Relaxed surfaces of HfTi2AgS6 (P-31m)

Miller indices refer to the conventional cell with roughly a = 6.0 Å, c = 6.4 Å. A slab's termination, or an adsorbate's site, needn't be the most stable one. Unless it was free, the lattice is the bulk crystal's, which may come from another functional.

A (0001) slab with F added as an adsorbate (4 Ag, 1 F, 4 Hf, 24 S and 8 Ti atoms), relaxed in RPBE with the first 21 atoms held:
41
Lattice="6.1223 0 0 0 10.6042 0 0 0 28.3356" pbc="T T F"
Ag 0.01 0 6.614
S 3.999 0 8.14
S 1.067 1.852 8.136
S 4.109 3.476 8.118
S 0.928 5.302 8.114
S 4.109 7.128 8.118
S 1.067 8.752 8.136
Hf 3.034 5.302 9.524
Ti 3.091 1.81 9.597
Ti 6.086 3.575 9.569
Ti 6.086 7.029 9.569
Ti 3.091 8.794 9.597
Hf 0.019 0 9.651
S 2.128 0 11.041
S 1.996 3.486 11.02
S 5.139 5.302 11.032
S 1.996 7.118 11.02
S 5.073 1.833 11.052
S 5.073 8.771 11.052
Ag 0.088 0 12.945
Ag 2.974 5.302 12.891
S 3.924 3.436 14.695
S 0.75 5.302 14.675
S 3.924 7.169 14.695
S 4.091 0 15.033
S 0.834 1.629 15.068
S 0.834 8.975 15.068
Ti 5.912 3.512 16.129
Hf 2.845 5.302 16.093
Ti 5.912 7.092 16.129
Ti 2.96 1.717 16.259
Ti 2.96 8.888 16.259
Hf 5.982 0 17.133
S 1.799 3.506 17.615
S 4.997 5.302 17.569
S 1.799 7.099 17.615
S 2.302 0 17.832
S 4.795 2.168 17.763
S 4.795 8.437 17.763
F 5.923 0 19.096
Ag 2.907 5.302 19.169

A (0001) slab with F added as an adsorbate (4 Ag, 1 F, 4 Hf, 24 S and 8 Ti atoms), relaxed in RPBE with the first 21 atoms held:
41
Lattice="6.1223 0 0 0 10.6042 0 0 0 28.3356" pbc="T T F"
Ag 0.01 0 6.614
S 3.999 0 8.14
S 1.067 1.852 8.136
S 4.109 3.476 8.118
S 0.928 5.302 8.114
S 4.109 7.128 8.118
S 1.067 8.752 8.136
Hf 3.034 5.302 9.524
Ti 3.091 1.81 9.597
Ti 6.086 3.575 9.569
Ti 6.086 7.029 9.569
Ti 3.091 8.794 9.597
Hf 0.019 0 9.651
S 2.128 0 11.041
S 1.996 3.486 11.02
S 5.139 5.302 11.032
S 1.996 7.118 11.02
S 5.073 1.833 11.052
S 5.073 8.771 11.052
Ag 0.088 0 12.945
Ag 2.974 5.302 12.891
S 1.029 1.758 14.822
S 4.058 3.442 14.829
S 0.952 5.232 14.828
S 4.062 7.022 14.83
S 1.022 8.71 14.799
S 4.008 10.527 14.795
Ti 3.07 1.632 16.25
Ti 6.027 3.486 16.248
Ti 6.087 7.011 16.265
Ti 3.044 8.747 16.268
Hf 6.114 10.532 16.302
Hf 3.011 5.227 16.387
S 5.027 1.752 17.689
S 1.933 3.334 17.713
S 5.185 5.228 17.705
S 1.953 7.107 17.711
S 5.038 8.703 17.687
S 2.1 10.527 17.693
Ag 2.74 4.559 19.57
F 3.55 5.589 21.07

A (0001) slab (4 Ag, 4 Hf, 24 S and 8 Ti atoms), relaxed in RPBE with the first 21 atoms held:
40
Lattice="6.1223 0 0 0 10.6042 0 0 0 28.3356" pbc="T T F"
Ag 0.01 0 6.614
S 3.999 0 8.14
S 1.067 1.852 8.136
S 4.109 3.476 8.118
S 0.928 5.302 8.114
S 4.109 7.128 8.118
S 1.067 8.752 8.136
Hf 3.034 5.302 9.524
Ti 3.091 1.81 9.597
Ti 6.086 3.575 9.569
Ti 6.086 7.029 9.569
Ti 3.091 8.794 9.597
Hf 0.019 0 9.651
S 2.128 0 11.041
S 1.996 3.486 11.02
S 5.139 5.302 11.032
S 1.996 7.118 11.02
S 5.073 1.833 11.052
S 5.073 8.771 11.052
Ag 0.088 0 12.945
Ag 2.974 5.302 12.891
S 3.965 0 14.807
S 0.987 1.817 14.818
S 4.032 3.47 14.787
S 0.859 5.302 14.798
S 4.032 7.134 14.787
S 0.987 8.787 14.818
Ti 6.016 3.498 16.242
Hf 2.964 5.302 16.192
Ti 6.016 7.106 16.242
Hf 6.065 0 16.312
Ti 3.016 1.725 16.271
Ti 3.016 8.879 16.271
S 2.052 0 17.724
S 4.997 1.828 17.719
S 1.916 3.449 17.705
S 5.107 5.302 17.702
S 1.916 7.155 17.705
S 4.997 8.776 17.719
Ag 2.965 5.302 19.227
